Relaxed structures: In0.75Al0.1875Ga0.0625As/In0.625Al0.375As0.6875Sb0.3125 on In0.875Al0.125As(001)

Each layer is strained to the substrate's lattice, and an alloy is one quasirandom cell.

Bulk In0.625Al0.375As0.6875Sb0.3125, strained in its (001) plane (6 Al, 11 As, 10 In and 5 Sb atoms), relaxed in r2SCAN+rVV10:
32
Lattice="8.5334 0 0 0 8.5334 0 0 0 12.2031" pbc="T T T"
In 4.279 0.05 0.789
Al 4.27 4.198 0.829
Al 8.531 4.273 0.759
Al 8.521 8.513 0.758
As 2.125 4.246 2.084
As 6.409 4.247 2.087
As 2.022 0.023 2.196
As 6.514 0.024 2.193
In 2.171 6.358 3.649
In 6.365 6.374 3.627
In 6.437 2.172 3.727
In 2.088 2.188 3.751
As 4.282 6.377 5.2
As 4.278 2.157 5.252
As 8.51 2.277 5.35
Sb 8.519 6.293 5.342
In 4.273 8.508 6.734
In 0.003 0.11 6.804
In 4.353 4.295 6.832
Al 8.427 4.176 6.901
Sb 2.038 4.315 8.414
As 6.501 4.321 8.425
Sb 2.145 8.48 8.524
Sb 6.396 8.473 8.521
Al 6.546 6.267 9.968
In 6.43 2.244 10.07
Al 1.982 6.361 10.067
In 2.119 2.171 10.159
Sb 4.284 6.277 11.406
As 8.507 6.375 11.543
As 4.294 2.254 11.594
As 8.517 2.138 11.695

A superlattice of the two layers (13 Al, 42 As, 1 Ga, 34 In and 6 Sb atoms), relaxed in r2SCAN:
96
Lattice="8.5334 0 0 0 8.5334 0 0 0 36.0539" pbc="T T T"
Al 4.262 0.014 0.605
In 4.26 4.247 0.576
In 0.009 0.076 0.762
In 0.012 4.163 0.804
As 2.288 0.031 2.123
As 6.249 0.023 2.099
As 2.208 4.23 2.225
As 6.331 4.241 2.196
In 6.304 2.109 3.717
In 2.212 6.421 3.675
In 6.323 6.421 3.663
In 2.237 2.107 3.767
As 8.515 2.125 5.146
As 8.529 6.411 5.091
As 4.272 6.407 5.33
As 4.297 2.129 5.421
Ga 4.285 4.299 6.702
In 8.505 4.29 6.654
Al 4.286 8.506 6.693
In 8.504 8.513 6.652
As 2.227 8.53 8.032
As 2.231 4.272 8.07
As 6.297 8.429 8.127
As 6.292 4.371 8.163
In 2.2 2.114 9.583
In 6.338 2.115 9.58
In 2.191 6.422 9.588
Al 6.338 6.424 9.583
As 8.429 6.413 10.916
As 0 2.129 11.017
As 4.371 6.506 11.11
As 4.271 2.037 11.209
In 8.507 4.302 12.485
In 8.51 8.507 12.522
In 4.289 4.297 12.586
Al 4.287 8.513 12.585
As 2.094 4.302 14.027
As 2.215 8.506 13.965
As 6.315 8.526 14.016
As 6.438 4.283 14.086
In 2.111 2.128 15.506
In 6.423 2.123 15.569
In 2.121 6.416 15.581
In 6.411 6.42 15.608
As 4.248 2.232 17.032
As 0.02 2.112 17.137
As 4.255 6.325 17.113
As 0.009 6.433 17.182
Al 4.259 4.245 18.435
Al 0.005 4.259 18.443
Al 0.014 0.021 18.512
In 4.243 0.044 18.508
As 6.389 4.239 19.737
As 2.141 4.241 19.758
As 6.497 0.046 19.885
As 2.025 0.042 19.954
In 2.17 6.342 21.347
In 6.366 6.369 21.293
In 6.412 2.188 21.419
In 2.109 2.216 21.469
As 4.29 6.373 22.89
As 4.283 2.166 22.979
As 8.501 2.288 23.034
Sb 8.509 6.294 23.03
In 4.274 8.498 24.441
In 0 0.119 24.496
In 4.356 4.307 24.544
Al 8.423 4.18 24.592
Sb 2.029 4.315 26.11
As 6.509 4.321 26.122
Sb 2.138 8.477 26.231
Sb 6.403 8.47 26.229
Al 6.553 6.256 27.67
In 6.437 2.251 27.774
Al 1.977 6.351 27.772
In 2.114 2.177 27.868
Sb 4.289 6.251 29.097
As 4.299 2.27 29.292
As 8.505 6.354 29.255
As 8.514 2.147 29.418
In 4.298 0.042 30.645
Al 8.531 4.273 30.72
Al 8.513 8.499 30.653
Al 4.273 4.195 30.76
As 2.042 0.002 32.029
As 2.143 4.243 32.046
As 6.504 0.001 32.084
As 6.394 4.245 32.063
In 2.111 2.109 33.632
In 2.22 6.405 33.562
In 6.319 6.394 33.592
In 6.425 2.12 33.657
As 4.26 2.016 35.183
As 0.009 2.138 35.21
Sb 0.013 6.369 35.212
As 4.259 6.508 35.222
